Relaxed point defects in KInGe4Se10 (I-4)

Each is one defect in a periodic cell, named by the atoms that it adds and removes. Nearby atoms may have rearranged, and its site needn't be the most stable one. Unless it was free, the lattice is the bulk crystal's, which may come from another functional.

One Se vacancy (Ge12In3K3Se29, charge +2), loosely relaxed in r2SCAN+rVV10:
47
Lattice="4.2255 4.2255 8.0211 -8.4509 8.4509 0 -12.6764 -4.2255 8.0211" pbc="T T T"
K -4.459 4.119 0.328
Ge -9.995 7.699 1.424
Se -11.672 6.571 2.599
Se -5.682 1.927 2.756
Se -8.438 8.693 2.893
In -4.346 0.057 3.899
Se -6.179 -1.258 5.247
Se -10.73 1.002 5.157
Se -4.197 4.124 5.157
Se -6.193 7.286 5.167
Se -12.041 4.394 5.305
Se -2.435 0.882 5.449
Ge -12.011 2.41 6.407
Ge -5.175 5.73 6.576
Ge -3.523 2.509 6.728
Ge -13.359 5.891 6.662
K -8.065 8.812 7.65
K -8.47 -0.276 7.733
Se -7.07 5.007 7.811
Se -11.549 7.025 7.846
Se -5.348 1.488 7.879
Se -15.124 4.915 7.871
Se -11.733 -1.572 8.019
Se -3.568 6.725 8.016
Se -18.405 3.381 8.071
Se 1.592 5.07 8.058
Se -1.785 3.172 8.189
Se -4.907 10.072 8.242
Se -12.83 1.714 8.43
Ge -6.138 3.303 9.173
Ge -14.108 3.5 9.45
Ge -2.88 4.925 9.38
Ge -19.43 5.081 9.381
Ge -11.229 5.801 9.759
Se -7.913 2.279 10.321
Se -17.747 6.151 10.59
Se -15.594 2.289 10.727
Se -9.292 6.4 10.743
Se -4.544 3.98 10.777
Se -12.615 4.504 11.03
In -8.609 4.113 11.964
In -16.842 4.209 12.066
Se -8.455 0.002 13.272
Se -10.4 3.296 13.604
Se -14.959 5.184 13.569
Ge -9.252 1.621 14.793
Ge -16.021 6.87 14.787

One Se vacancy (Ge12In3K3Se29, charge -2), relaxed in r2SCAN+rVV10:
47
Lattice="4.2255 4.2255 8.0211 -8.4509 8.4509 0 -12.6764 -4.2255 8.0211" pbc="T T T"
Ge -10.21 7.625 1.286
Se -11.782 6.447 2.547
Se -5.539 1.774 2.615
Se -8.591 8.336 2.855
In -4.44 -0.131 3.965
Se -4.371 4.143 5.123
Se -2.479 0.968 5.273
Se -6.219 7.46 5.339
Se -6.157 -1.367 5.424
Se -10.68 0.755 5.592
Se -12.175 4.121 5.589
Ge -3.636 2.473 6.619
Ge -5.21 5.786 6.599
Ge -13.202 5.807 6.852
Ge -10.982 2.674 7.273
Se -7.117 5.06 7.807
K -8.462 -0.418 7.858
Se -5.428 1.512 7.869
Se -3.443 6.698 7.878
Se -5.311 10.052 7.929
Se -11.758 -1.654 8.063
Se -1.869 3.093 8.073
Se -15.089 4.986 8.103
Se 1.525 5.216 8.113
K -8.579 8.267 8.145
Se -18.596 3.16 8.265
Se -11.738 7.003 8.252
Se -12.994 1.688 8.473
Ge -6.2 3.33 9.174
Ge -2.856 4.892 9.293
Ge -10.908 4.914 9.368
Ge -19.595 4.979 9.441
Ge -14.038 3.434 9.645
Se -7.955 2.336 10.319
Se -15.849 2.335 10.66
Se -4.62 4.198 10.715
Se -18.059 6.163 10.747
Se -9.465 6.27 10.845
Se -12.664 4.621 11.11
In -16.868 4.24 12.04
In -8.364 4.273 12.097
Se -8.401 0.046 13.323
Se -10.412 3.183 13.386
Se -14.996 5.263 13.511
K -10.934 6.583 13.95
Ge -9.321 1.674 14.78
Ge -16.141 6.809 14.811

One Se vacancy (Ge12In3K3Se29, charge +1, atomic moments summing to 0.6 μB), loosely relaxed in r2SCAN+rVV10:
47
Lattice="4.2255 4.2255 8.0211 -8.4509 8.4509 0 -12.6764 -4.2255 8.0211" pbc="T T T"
K -4.376 4.06 0.225
Ge -10.041 7.677 1.328
Se -11.709 6.596 2.55
Se -5.588 1.938 2.739
Se -8.466 8.539 2.856
In -4.294 0.064 3.962
In -4.187 8.416 4.041
Se -4.243 4.243 5.164
Se -6.146 -1.251 5.251
Se -10.696 0.995 5.305
Se -2.348 1.08 5.33
Se -6.212 7.402 5.304
Se -12.024 4.382 5.371
Ge -12.005 2.422 6.527
Ge -5.176 5.808 6.65
Ge -3.498 2.598 6.673
Ge -13.328 5.913 6.714
K -8.372 -0.455 7.812
Se -5.32 1.554 7.818
Se -15.155 4.828 7.767
Se -7.047 5.064 7.901
K -8.334 8.532 7.93
Se -11.711 -1.608 8.024
Se 1.612 5.119 7.993
Se -11.774 7.08 8.047
Se -18.449 3.303 8.113
Se -1.747 3.26 8.122
Se -3.54 6.791 8.069
Se -5.065 10.066 8.063
Se -12.903 1.69 8.504
Ge -6.075 3.324 9.196
Ge -19.461 5.037 9.39
Ge -2.829 4.965 9.389
Ge -11.009 5.239 9.4
Ge -14.127 3.562 9.491
Se -7.805 2.29 10.375
Se -15.701 2.303 10.65
Se -17.84 6.145 10.65
Se -9.396 6.351 10.716
Se -4.482 4.016 10.8
Se -12.731 4.699 10.988
In -8.528 4.228 11.93
Se -8.339 0.041 13.247
Se -10.357 3.313 13.522
Se -14.961 5.176 13.538
Ge -9.224 1.658 14.727
Ge -16.039 6.85 14.765

One Se vacancy (Ge12In3K3Se29, charge -1, atomic moments summing to 0.7 μB), relaxed in r2SCAN+rVV10:
47
Lattice="4.2255 4.2255 8.0211 -8.4509 8.4509 0 -12.6764 -4.2255 8.0211" pbc="T T T"
Ge -10.146 7.628 1.303
Se -5.349 1.815 2.582
Se -11.714 6.441 2.57
Se -8.547 8.354 2.885
In -4.347 -0.109 3.971
In -4.178 8.465 4.103
Se -4.366 4.097 5.201
Se -12.58 4.154 5.331
Se -6.226 -1.161 5.419
Se -2.414 0.923 5.372
Se -6.183 7.42 5.422
Se -10.587 1.096 5.631
Ge -3.555 2.464 6.693
Ge -5.14 5.764 6.682
Ge -13.431 5.818 6.757
Ge -11.623 2.746 7.083
Se -3.369 6.715 7.922
Se -5.244 10.068 7.922
K -8.464 -0.3 7.998
Se -5.292 1.484 8.015
Se -13.562 1.572 8.044
Se -7.001 5.038 7.964
Se -1.755 3.129 8.08
Se -15.271 5.04 8.072
Se 1.587 5.211 8.109
Se -11.741 6.744 8.123
K -8.567 8.303 8.088
Se -11.732 -1.612 8.172
Se -18.544 3.154 8.332
Ge -10.866 4.722 9.22
Ge -6.012 3.336 9.306
Ge -2.706 4.931 9.321
Ge -14.28 3.319 9.456
Ge -19.534 4.992 9.499
Se -7.701 2.366 10.57
Se -15.964 2.295 10.694
Se -4.401 4.19 10.806
Se -18.026 6.173 10.84
Se -9.53 6.165 10.764
Se -12.59 4.132 10.852
In -8.281 4.373 12.177
Se -8.264 0.099 13.366
Se -10.267 3.266 13.475
Se -14.921 5.266 13.523
K -11.518 6.705 13.582
Ge -9.235 1.685 14.837
Ge -16.059 6.825 14.839

One K vacancy (Ge12In3K2Se30, charge -1), loosely relaxed in r2SCAN+rVV10:
47
Lattice="4.2255 4.2255 8.0211 -8.4509 8.4509 0 -12.6764 -4.2255 8.0211" pbc="T T T"
Ge -10.104 7.622 1.299
Se -5.282 1.979 2.642
Se -11.714 6.552 2.583
Se -8.465 8.417 2.806
In -4.217 0.041 4.008
In -4.22 8.412 4.035
Se -12.699 4.2 5.18
Se -4.232 4.227 5.249
Se -6.166 -1.046 5.375
Se -10.761 0.986 5.389
Se -2.289 0.999 5.422
Se -6.171 7.46 5.414
Ge -11.869 2.583 6.673
Ge -3.396 2.577 6.72
Ge -13.461 5.856 6.684
Ge -5.06 5.881 6.714
Se -11.66 6.825 7.878
Se -5.222 10.062 7.909
Se -11.723 -1.617 7.997
K -8.404 0.012 8
Se -13.61 1.605 7.979
Se -5.172 1.612 7.995
Se -10.059 3.253 8.037
Se -15.279 5.166 8.047
Se -3.277 6.838 7.976
K -0.02 8.424 8.034
Se -1.619 3.24 8.128
Se -18.511 3.27 8.064
Se -6.839 5.214 8.12
Se 1.61 5.177 8.051
Ge -14.291 3.422 9.333
Ge -5.865 3.428 9.339
Ge -2.586 5.034 9.341
Ge -11.007 5.05 9.294
Ge -19.499 5.013 9.355
Se -17.912 6.129 10.646
Se -9.432 6.155 10.595
Se -15.834 2.274 10.652
Se -7.414 2.266 10.652
Se -4.233 4.247 10.836
Se -12.652 4.268 10.799
In -8.479 4.214 11.995
Se -8.404 0.026 13.232
Se -10.393 3.202 13.428
Se -14.951 5.283 13.391
Ge -9.254 1.636 14.726
Ge -16.106 6.81 14.732

One In vacancy (Ge12In2K3Se30, charge -3), relaxed in r2SCAN+rVV10:
47
Lattice="4.2255 4.2255 8.0211 -8.4509 8.4509 0 -12.6764 -4.2255 8.0211" pbc="T T T"
K -4.343 4.165 0.104
Ge -10.239 7.6 1.407
Se -5.043 1.902 2.445
Se -11.771 6.475 2.566
Se -8.536 8.532 2.812
In -4.25 8.393 4.045
Se -4.482 4.022 5.176
Se -12.638 4.269 5.233
Se -6.226 7.338 5.332
Se -6.226 -0.969 5.415
Se -10.734 1.05 5.425
Se -2.473 0.725 5.469
Ge -3.418 2.412 6.61
Ge -5.059 5.763 6.643
Ge -13.523 6.003 6.623
Ge -11.861 2.639 6.721
Se -11.668 -1.614 7.947
K -8.295 -0.032 7.871
Se -1.661 3.306 7.927
Se -11.611 6.839 7.869
Se -3.329 6.808 7.859
K -8.485 8.695 7.938
Se -13.593 1.613 8.023
Se -18.495 3.302 8.037
Se -5.134 10.108 7.992
Se -5.173 1.601 8.077
Se -10.053 3.24 8.13
Se -15.213 5.166 8.118
Se -6.849 5.172 8.091
Se 1.615 5.235 8.106
Ge -11.051 5.074 9.325
Ge -2.431 5.101 9.294
Ge -14.292 3.416 9.399
Ge -5.786 3.457 9.384
Ge -19.541 5.013 9.354
Se -15.822 2.23 10.724
Se -7.378 2.33 10.705
Se -17.936 6.115 10.653
Se -9.496 6.196 10.667
Se -4.135 4.345 10.797
Se -12.616 4.187 10.871
In -8.45 4.262 12.042
Se -8.403 0.042 13.218
Se -14.949 5.305 13.337
Se -10.373 3.222 13.452
Ge -16.096 6.82 14.708
Ge -9.26 1.624 14.755

One In vacancy (Ge12In2K3Se30, charge -2, atomic moments summing to 0.6 μB), relaxed in r2SCAN+rVV10:
47
Lattice="4.2255 4.2255 8.0211 -8.4509 8.4509 0 -12.6764 -4.2255 8.0211" pbc="T T T"
K -4.415 4.165 0.168
Ge -10.262 7.586 1.397
Se -5.033 1.684 2.325
Se -8.555 8.491 2.821
In -4.271 8.432 4.023
Se -4.665 4.002 5.106
Se -3.001 0.597 5.281
Se -12.251 4.4 5.267
Se -6.246 7.363 5.315
Se -5.653 -0.734 5.375
Se -10.631 1.09 5.495
Ge -3.682 2.384 6.558
Ge -5.126 5.755 6.611
Ge -13.23 6.049 6.672
Ge -11.732 2.694 6.797
Se -3.274 6.684 7.735
K -8.325 -0.122 7.837
Se -1.772 3.091 7.763
Se -13.602 1.718 7.917
Se -15.108 5.283 7.942
Se -11.729 -1.619 7.959
Se -18.533 3.308 8.041
Se -5.156 10.104 7.986
Se -5.385 1.609 8.054
Se -11.495 6.893 8.09
K -8.373 8.576 8.075
Se -6.868 5.245 8.15
Se 1.574 5.247 8.159
Se -9.994 3.198 8.326
Ge -2.449 4.947 9.155
Ge -14.29 3.506 9.311
Ge -5.842 3.484 9.411
Ge -19.575 5.019 9.358
Ge -10.958 5.066 9.477
Se -15.867 2.332 10.585
Se -17.943 6.136 10.61
Se -7.598 10.688 10.556
Se -4.072 4.234 10.75
Se -7.364 2.359 10.797
Se -9.451 6.217 10.841
Se -12.695 4.272 10.871
In -8.39 4.272 12.191
Se -8.472 0.033 13.204
Se -14.985 5.283 13.372
Se -10.374 3.267 13.515
Ge -16.127 6.836 14.7
Ge -9.313 1.598 14.77

One interstitial Se atom (Ge12In3K3Se31, charge -2), relaxed in r2SCAN+rVV10:
49
Lattice="4.2255 4.2255 8.0211 -8.4509 8.4509 0 -12.6764 -4.2255 8.0211" pbc="T T T"
Ge -10.075 7.684 1.257
Se -11.64 6.547 2.549
Se -5.328 1.947 2.654
Se -8.489 8.499 2.798
In -4.134 0.072 3.996
In -4.224 8.395 4.079
Se -3.951 4.392 5.074
Se -6.11 -1.118 5.217
Se -12.417 4.183 5.179
Se -2.28 1.096 5.417
Se -10.659 1.043 5.499
Se -6.177 7.46 5.507
Ge -5.008 5.746 6.63
Ge -13.422 5.819 6.56
Ge -11.754 2.617 6.816
Ge -3.688 2.57 6.79
Se -15.287 5.007 7.768
Se -11.612 6.782 7.778
Se -6.804 4.748 7.854
Se 1.66 5.154 7.894
Se -5.142 10.156 7.859
Se -13.564 1.616 8.008
Se -1.614 3.354 7.964
K -0.128 8.262 8.044
K -8.616 8.627 8.042
Se -11.683 -1.56 8.076
Se -18.488 3.253 8.148
Se -3.463 6.825 8.124
K -8.231 -0.241 8.176
Se -10.041 3.215 8.332
Se -5.163 0.935 8.714
Ge -14.328 3.449 9.296
Ge -5.842 3.137 9.401
Ge -19.452 5.047 9.397
Ge -2.622 4.955 9.352
Ge -11.062 5.12 9.362
Se -14.325 7.996 10.462
Se -15.854 2.288 10.631
Se -7.679 2.493 10.746
Se -17.844 6.139 10.683
Se -9.659 6.419 10.72
Se -12.793 4.418 10.793
Se -4.279 4.198 10.868
In -8.437 4.537 12.033
Se -8.089 0.205 13.158
Se -14.932 5.267 13.421
Se -10.311 3.347 13.465
Ge -9.139 1.718 14.668
Ge -16.015 6.918 14.67

One interstitial Se atom (Ge12In3K3Se31, charge -1, atomic moments summing to 0.6 μB), loosely relaxed in r2SCAN+rVV10:
49
Lattice="4.2255 4.2255 8.0211 -8.4509 8.4509 0 -12.6764 -4.2255 8.0211" pbc="T T T"
Ge -10.043 7.65 1.274
Se -11.621 6.549 2.578
Se -5.381 1.924 2.739
Se -8.482 8.451 2.844
In -4.099 0.063 4.027
In -4.172 8.456 4.078
Se -3.888 4.351 5.13
Se -12.474 4.224 5.173
Se -6.085 -1.037 5.309
Se -2.205 1.081 5.426
Se -10.651 1.071 5.454
Se -6.106 7.442 5.481
Ge -13.414 5.848 6.604
Ge -4.968 5.752 6.644
Ge -11.77 2.639 6.772
Ge -3.519 2.564 6.796
Se -6.846 4.825 7.792
Se -15.282 5.059 7.825
Se -11.546 6.793 7.759
Se 1.646 5.091 7.902
Se -5.088 10.099 7.911
Se -13.579 1.633 7.967
K -8.408 8.46 7.996
Se -11.769 -1.555 8.146
K -8.499 -0.315 8.059
Se -1.565 3.28 8.08
K -0.169 8.2 8.085
Se -18.466 3.293 8.181
Se -3.463 6.771 8.197
Se -5.463 1.126 8.301
Se -10.056 3.199 8.308
Ge -14.285 3.463 9.286
Ge -11.026 5.124 9.349
Ge -5.971 3.242 9.36
Ge -2.626 4.902 9.417
Ge -19.478 5.05 9.438
Se -14.195 8.157 10.085
Se -15.84 2.344 10.624
Se -7.746 2.505 10.711
Se -9.618 6.395 10.723
Se -4.288 3.978 10.847
Se -12.759 4.439 10.794
Se -17.923 6.184 10.758
In -8.473 4.515 12.095
Se -8.123 0.191 13.228
Se -14.882 5.296 13.443
Se -10.356 3.336 13.507
Ge -9.177 1.719 14.704
Ge -15.992 6.906 14.723

One interstitial Se atom (Ge12In3K3Se31, charge -3, atomic moments summing to 0.7 μB), loosely relaxed in r2SCAN+rVV10:
49
Lattice="4.2255 4.2255 8.0211 -8.4509 8.4509 0 -12.6764 -4.2255 8.0211" pbc="T T T"
Ge -10.102 7.541 1.222
Se -11.7 6.568 2.626
Se -5.348 1.972 2.697
Se -8.458 8.356 2.722
In -4.126 0.106 4.037
In -4.166 8.427 4.069
Se -3.855 4.417 5.097
Se -12.452 4.213 5.186
Se -6.116 -1.056 5.29
Se -2.247 1.121 5.436
Se -6.143 7.437 5.442
Se -10.661 1.086 5.465
Ge -13.436 5.844 6.602
Ge -4.966 5.776 6.61
Ge -11.75 2.644 6.802
Ge -3.658 2.587 6.809
Se -6.778 4.789 7.812
Se -15.312 4.976 7.765
Se -11.589 6.814 7.772
Se 1.675 5.093 7.897
Se -5.352 9.912 7.939
Se -13.518 1.62 8.027
Se -1.601 3.331 8.025
K -0.205 8.323 8.031
K -8.508 8.614 8.031
Se -11.711 -1.621 8.081
Se -18.34 3.297 8.071
K -8.309 -0.268 8.23
Se -3.451 6.827 8.158
Se -10.018 3.249 8.293
Se -5.203 0.959 8.672
Ge -14.312 3.447 9.3
Ge -11.05 5.139 9.347
Ge -5.852 3.172 9.372
Ge -19.407 4.962 9.353
Ge -2.611 4.954 9.382
Se -14.338 8.008 10.415
Se -15.793 2.276 10.662
Se -7.666 2.512 10.732
Se -17.921 6.135 10.729
Se -9.621 6.417 10.7
Se -12.784 4.456 10.786
Se -4.279 4.178 10.873
In -8.468 4.516 12.059
Se -8.147 0.284 13.016
Se -14.932 5.296 13.432
Se -10.334 3.402 13.534
Ge -9.152 1.674 14.618
Ge -16.119 6.957 14.707

One interstitial K atom (Ge12In3K4Se30, charge +1), loosely relaxed in r2SCAN+rVV10:
49
Lattice="4.2255 4.2255 8.0211 -8.4509 8.4509 0 -12.6764 -4.2255 8.0211" pbc="T T T"
Ge -10.11 7.613 1.286
Se -5.211 1.901 2.607
Se -11.688 6.454 2.571
Se -8.488 8.348 2.825
In -4.233 -0.062 4.013
In -4.216 8.441 4.01
Se -2.306 1.158 5.243
Se -12.736 4.182 5.211
Se -4.367 4.319 5.217
Se -10.729 1.008 5.349
Se -6.184 -1.009 5.421
Se -6.189 7.491 5.432
Ge -3.471 2.649 6.616
Ge -11.861 2.565 6.689
Ge -13.506 5.855 6.696
Ge -5.068 5.943 6.757
K -8.658 8.564 7.721
Se -5.212 1.664 7.909
Se -1.619 3.345 7.918
Se -5.228 10.038 7.918
Se -11.796 -1.642 8.022
K -16.797 0.04 7.999
Se -10.019 3.343 7.955
Se -15.293 5.097 8.043
Se 1.579 5.14 8.045
Se -11.749 6.851 7.95
Se -3.28 6.888 8.045
K -8.494 -0.081 8.119
Se -13.521 1.571 8.059
Se -18.535 3.236 8.109
Se -6.806 5.327 8.259
Ge -2.548 5.021 9.311
Ge -10.999 5.054 9.3
Ge -14.266 3.406 9.37
Ge -5.848 3.419 9.357
Ge -19.54 4.993 9.365
Se -9.419 6.16 10.614
Se -15.824 2.273 10.683
Se -7.378 2.263 10.673
Se -17.996 6.138 10.681
Se -4.145 4.163 10.829
Se -12.62 4.278 10.816
K -5.346 7.53 10.942
In -8.49 4.18 12.025
Se -8.431 -0.023 13.226
Se -10.415 3.162 13.412
Se -14.95 5.223 13.424
Ge -9.275 1.593 14.712
Ge -16.082 6.791 14.719

One interstitial Ge atom (Ge13In3K3Se30, charge +2), loosely relaxed in r2SCAN+rVV10:
49
Lattice="4.2255 4.2255 8.0211 -8.4509 8.4509 0 -12.6764 -4.2255 8.0211" pbc="T T T"
Ge -9.966 7.664 1.331
Se -5.286 1.891 2.646
Se -11.493 6.486 2.658
Se -8.297 8.522 2.756
In -4.2 -0.043 3.971
In -4.3 8.326 4.035
Se -10.699 1.323 5.229
Se -4.276 4.123 5.232
Se -12.795 4.437 5.263
Se -6.231 -0.923 5.444
Se -6.204 7.297 5.405
Se -2.326 0.891 5.505
Ge -11.885 2.75 6.628
Ge -5.063 5.749 6.74
Ge -3.41 2.536 6.751
Ge -13.574 6.014 6.777
K -8.596 0.315 7.787
Se -18.387 3.39 7.847
Se -11.671 -1.563 7.914
Se -13.596 1.65 7.899
Se -10.045 3.509 7.93
Se -5.217 1.569 8.003
Se -3.368 6.806 8.028
K -8.193 8.645 8.001
Se -4.952 10.079 8.016
Se -1.606 3.253 8.1
Se -6.869 5.111 8.124
Se 1.652 5.15 8.084
K -0.171 8.362 8.11
Se -11.999 7.028 8.348
Se -15.259 5.332 8.413
Ge -19.381 5.066 9.234
Ge -14.33 3.263 9.404
Ge -5.854 3.377 9.389
Ge -2.629 4.991 9.363
Ge -10.933 5.127 9.356
Ge -13.885 6.594 10.36
Se -17.773 6.097 10.591
Se -7.45 2.267 10.685
Se -9.456 6.236 10.722
Se -15.801 2.131 10.759
Se -4.221 4.149 10.891
Se -12.675 4.323 10.854
In -8.39 4.228 12.067
Se -8.548 0.035 13.165
Se -14.961 5.279 13.259
Se -10.336 3.335 13.519
Ge -16.04 6.9 14.609
Ge -9.246 1.659 14.735

One interstitial Ge atom (Ge13In3K3Se30, charge +1, atomic moments summing to 0.7 μB), loosely relaxed in r2SCAN+rVV10:
49
Lattice="4.2255 4.2255 8.0211 -8.4509 8.4509 0 -12.6764 -4.2255 8.0211" pbc="T T T"
K -4.209 4.195 0.062
Ge -9.968 7.602 1.322
Se -5.193 1.884 2.581
Se -11.489 6.431 2.668
Se -8.323 8.474 2.754
In -4.148 -0.056 3.954
In -4.268 8.316 4.007
Se -10.786 1.337 5.219
Se -4.243 4.132 5.224
Se -6.191 -0.868 5.357
Se -6.17 7.332 5.446
Se -2.274 0.925 5.463
Se -13.233 4.261 5.494
Ge -3.388 2.534 6.733
Ge -12.001 2.645 6.732
Ge -5.026 5.762 6.735
Ge -13.721 6.097 6.873
K -8.546 0.467 7.713
Se -10.074 3.625 7.767
Se -11.662 -1.61 7.882
Se -18.366 3.36 7.89
Se -5.172 1.575 8.016
Se -3.299 6.804 7.996
Se -4.963 10.042 7.988
Se -1.574 3.237 8.08
Se -6.834 5.106 8.113
Se 1.66 5.106 8.074
K -8.241 8.546 8.065
Se -13.273 1.383 8.281
Se -11.96 7.044 8.291
Se -15.422 5.891 8.534
Ge -14.448 3.278 9.232
Ge -19.399 5.037 9.249
Ge -2.573 4.994 9.339
Ge -11 5.098 9.332
Ge -5.816 3.389 9.397
Ge -13.791 6.752 10.338
Se -7.403 2.263 10.687
Se -17.914 6.11 10.7
Se -9.448 6.189 10.653
Se -15.826 2.124 10.754
Se -12.754 4.358 10.787
Se -4.177 4.193 10.878
In -8.435 4.207 12.054
Se -8.492 0.001 13.161
Se -14.942 5.258 13.277
Se -10.387 3.207 13.429
Ge -16.007 6.866 14.624
Ge -9.247 1.615 14.708

One interstitial In atom (Ge12In4K3Se30, charge +3), loosely relaxed in r2SCAN+rVV10:
49
Lattice="4.2255 4.2255 8.0211 -8.4509 8.4509 0 -12.6764 -4.2255 8.0211" pbc="T T T"
K -4.304 4.147 0.264
Ge -9.939 7.626 1.278
Se -11.427 6.423 2.636
Se -5.178 1.824 2.661
Se -8.28 8.442 2.731
In -4.319 8.256 3.89
In -4.199 -0.154 4.001
Se -10.648 1.507 5.136
Se -4.257 4.041 5.253
Se -12.848 4.64 5.356
Se -6.102 7.323 5.437
Se -6.295 -0.846 5.536
Se -2.377 0.645 5.676
Ge -11.839 2.892 6.573
Ge -4.969 5.73 6.729
Ge -3.401 2.441 6.775
Ge -13.703 6.115 6.941
Se -13.529 1.641 7.747
K -8.628 0.55 7.756
Se -18.368 3.491 7.759
Se -9.984 3.802 7.768
Se -4.916 10.09 7.86
Se -11.701 -1.497 7.967
Se -3.271 6.78 8.014
Se -5.241 1.607 8.058
Se -1.583 3.189 8.087
Se 1.655 5.139 8.081
Se -6.78 5.159 8.139
K -8.193 8.564 8.075
Se -15.341 5.212 8.518
Se -12.211 7.129 8.72
Ge -19.416 5.095 9.224
Ge -14.248 3.147 9.351
Ge -5.825 3.427 9.447
Ge -2.53 4.963 9.357
Ge -10.927 5.148 9.425
Se -17.854 6.109 10.646
Se -7.444 2.327 10.72
In -13.956 6.194 10.661
Se -15.685 2.061 10.805
Se -12.471 3.907 10.84
Se -9.457 6.279 10.773
Se -4.151 4.201 10.897
In -8.333 4.294 12.115
Se -8.587 0.176 13.115
Se -14.908 5.477 13.06
Se -10.312 3.429 13.557
Ge -16.053 7.078 14.544
Ge -9.259 1.736 14.771

One interstitial In atom (Ge12In4K3Se30, charge +1), loosely relaxed in r2SCAN+rVV10:
49
Lattice="4.2255 4.2255 8.0211 -8.4509 8.4509 0 -12.6764 -4.2255 8.0211" pbc="T T T"
K -4.273 4.157 0.106
Ge -10.001 7.648 1.316
Se -11.545 6.504 2.643
Se -5.255 1.92 2.65
Se -8.359 8.486 2.786
In -4.196 -0.022 4.004
In -4.277 8.37 4.029
Se -4.243 4.198 5.226
Se -12.786 4.327 5.235
Se -10.715 1.192 5.293
Se -6.184 -0.951 5.434
Se -2.26 0.99 5.404
Se -6.201 7.382 5.421
Ge -3.398 2.56 6.696
Ge -11.889 2.675 6.655
Ge -5.053 5.819 6.725
Ge -13.516 5.952 6.752
K -8.575 0.202 7.841
Se -13.624 1.655 7.942
Se -18.426 3.346 7.947
Se -11.704 -1.579 7.968
Se -5.169 1.585 7.978
Se -10.061 3.386 7.985
Se 1.641 5.131 8.04
Se -3.341 6.822 8.037
K -8.36 8.522 8.037
Se -5.056 10.058 7.983
Se -1.613 3.285 8.068
Se -6.856 5.121 8.089
Se -11.779 6.927 8.085
Se -15.263 5.3 8.26
Ge -19.422 5.049 9.288
Ge -10.989 5.082 9.344
Ge -14.304 3.387 9.377
Ge -5.848 3.381 9.36
Ge -2.599 5.014 9.375
Se -17.839 6.134 10.625
Se -15.817 2.228 10.703
Se -7.433 2.259 10.659
Se -9.446 6.191 10.672
In -14.052 7.087 10.69
Se -4.218 4.162 10.864
Se -12.637 4.254 10.852
In -8.414 4.222 12.039
Se -8.453 0.034 13.194
Se -14.965 5.254 13.354
Se -10.352 3.281 13.481
Ge -9.236 1.657 14.724
Ge -16.056 6.865 14.679

One interstitial In atom (Ge12In4K3Se30, charge +2, atomic moments summing to 0.6 μB), relaxed in r2SCAN+rVV10:
49
Lattice="4.2255 4.2255 8.0211 -8.4509 8.4509 0 -12.6764 -4.2255 8.0211" pbc="T T T"
K -4.285 4.206 0.196
Ge -9.973 7.651 1.335
Se -5.192 1.868 2.637
Se -11.478 6.469 2.685
Se -8.306 8.481 2.785
In -4.216 -0.087 4.026
In -4.296 8.267 3.982
Se -10.673 1.396 5.172
Se -4.243 4.12 5.236
Se -12.889 4.505 5.279
Se -6.169 7.318 5.433
Se -6.261 -0.879 5.508
Se -2.305 0.838 5.522
Ge -11.868 2.822 6.574
Ge -3.389 2.508 6.737
Ge -5.013 5.76 6.739
Ge -13.595 6.065 6.863
K -8.599 0.508 7.777
Se -13.552 1.68 7.842
Se -10.007 3.657 7.799
Se -11.649 -1.569 7.947
Se -18.408 3.374 7.867
Se -5.195 1.598 8.024
Se -3.298 6.809 8.014
Se -5.016 10.065 7.977
Se -1.588 3.241 8.078
Se -6.812 5.143 8.146
Se 1.668 5.167 8.102
K -8.26 8.539 8.107
Se -15.292 5.291 8.426
Se -11.984 7.062 8.396
Ge -19.403 5.049 9.263
Ge -14.243 3.293 9.384
Ge -5.811 3.402 9.419
Ge -2.556 4.997 9.356
Ge -10.945 5.137 9.365
Se -17.805 6.075 10.634
Se -7.403 2.286 10.716
Se -9.426 6.233 10.711
In -14.012 6.593 10.706
Se -15.703 2.127 10.763
Se -12.517 4.102 10.856
Se -4.155 4.185 10.891
In -8.364 4.258 12.075
Se -8.533 0.062 13.177
Se -14.968 5.317 13.242
Se -10.299 3.368 13.555
Ge -16.077 6.919 14.64
Ge -9.226 1.683 14.76

Se in place of one K atom (Ge12In3K2Se31, charge -1), relaxed in r2SCAN+rVV10:
48
Lattice="4.2255 4.2255 8.0211 -8.4509 8.4509 0 -12.6764 -4.2255 8.0211" pbc="T T T"
K -4.216 4.254 0.094
Ge -10.116 7.595 1.326
Se -11.635 6.424 2.655
Se -5.216 1.868 2.831
Se -8.469 8.327 2.858
In -4.173 -0.159 4.145
Se -13.027 4.016 5.121
Se -6.27 -1.127 5.339
Se -10.89 0.892 5.353
Se -2.121 1.256 5.351
Se -3.986 4.364 5.353
Se -6.063 7.493 5.498
Ge -11.96 2.536 6.603
Ge -13.634 5.728 6.653
Ge -4.924 5.965 6.821
Se -9.16 8.658 6.812
Ge -3.333 2.696 6.876
Se -11.718 6.816 7.535
Se -10.071 3.314 7.809
Se -5.266 10.108 7.839
K -8.489 -0.031 7.995
Se -5.131 1.625 8.002
Se -15.444 5.047 8.025
Se -11.794 -1.58 8.103
Se -13.539 1.576 8.122
Se -18.527 3.313 8.139
Se -6.788 5.228 8.073
Se 1.591 5.165 8.085
Se -3.241 6.933 8.214
Se -1.561 3.197 8.353
Ge -10.986 5.136 9.043
Ge -5.871 3.45 9.341
Ge -14.284 3.452 9.353
Ge -19.536 5.041 9.439
Ge -2.573 5.029 9.48
Se -9.398 6.175 10.386
Se -7.5 2.28 10.552
Se -12.621 4.519 10.642
Se -17.962 6.183 10.731
Se -15.746 2.312 10.761
Se -4.301 4.253 10.906
In -8.618 4.215 11.893
In -16.839 4.253 12.096
Se -8.327 0.114 13.273
Se -10.473 3.197 13.42
Se -14.888 5.353 13.425
Ge -9.284 1.677 14.751
Ge -16.086 6.857 14.758
